Relaxed structures: P4/nmm BiOCl(001) on Fm-3m LiF(100)

1 cell of BiOCl(001) on 2 of LiF(100), with [010] along [001]; the film is strained by +1.9% and +1.9% in the plane and −2.4% along its normal. The learned potential PET-MAD placed the film on the substrate, for up to three pairs of terminations. DFT then relaxed up to 6 Å on each side of the interface, with the rest of the substrate held and the rest of the film rigid, and the same atoms of each slab alone.

The interface (6 Bi, 6 Cl, 18 F, 18 Li and 6 O atoms), relaxed in r2SCAN+rVV10:
54
Lattice="2.8046 2.8046 0 -2.8046 2.8046 0 0 0 51.2" pbc="T T F"
F -1.398 1.402 6.532
F -1.398 4.207 6.532
Li -2.803 2.803 6.614
Li 0.001 2.803 6.614
Li -1.398 1.404 8.548
Li -1.398 4.209 8.548
F -2.802 2.804 8.559
F 0.003 2.804 8.559
Li 0 0 10.548
F -1.402 1.402 10.548
F 1.402 1.402 10.548
Li 0 2.805 10.548
F 0 0 12.531
Li -1.402 1.402 12.531
Li 1.402 1.402 12.531
F 0 2.805 12.531
Li 0 0 14.514
F -1.402 1.402 14.514
F 1.402 1.402 14.514
Li 0 2.805 14.514
F 0 0 16.497
Li -1.402 1.402 16.497
Li 1.402 1.402 16.497
F 0 2.805 16.497
F 1.4 1.403 18.485
Li -0.004 2.804 18.482
Li 2.804 2.804 18.482
F 1.4 4.205 18.485
Li 1.398 1.406 20.477
F -2.804 2.804 20.469
F -0.008 2.803 20.469
Li 1.398 4.201 20.477
Li -2.798 2.803 22.423
Li -0.017 2.803 22.416
F 1.398 1.42 22.475
F 1.398 4.186 22.473
Cl -1.464 2.796 25.279
Bi 1.351 2.793 26.574
O -0.056 1.391 27.797
O -0.056 4.197 27.796
Bi -1.457 2.794 29.016
Cl 1.346 2.793 30.32
Cl -1.459 2.795 32.435
Bi 1.343 2.793 33.738
O -0.06 1.39 34.967
O -0.059 4.194 34.968
Bi -1.457 2.795 36.196
Cl 1.346 2.793 37.498
Cl -1.459 2.795 39.613
Bi 1.338 2.799 40.92
O -0.062 1.394 42.14
O -0.059 4.2 42.14
Bi -1.463 2.796 43.364
Cl 1.346 2.797 44.704

The strained slab of P4/nmm BiOCl(001) alone (6 Bi, 6 Cl and 6 O atoms), relaxed in r2SCAN+rVV10:
18
Lattice="2.8046 2.8046 0 -2.8046 2.8046 0 0 0 33.6" pbc="T T F"
Cl -1.458 2.791 7.058
Bi 1.345 2.794 8.403
O -0.057 1.391 9.627
O -0.059 4.195 9.628
Bi -1.463 2.796 10.847
Cl 1.348 2.79 12.158
Cl -1.457 2.791 14.274
Bi 1.344 2.79 15.576
O -0.058 1.387 16.805
O -0.057 4.191 16.806
Bi -1.455 2.791 18.035
Cl 1.348 2.79 19.336
Cl -1.457 2.791 21.452
Bi 1.34 2.796 22.758
O -0.06 1.39 23.978
O -0.057 4.196 23.978
Bi -1.461 2.793 25.202
Cl 1.348 2.793 26.542
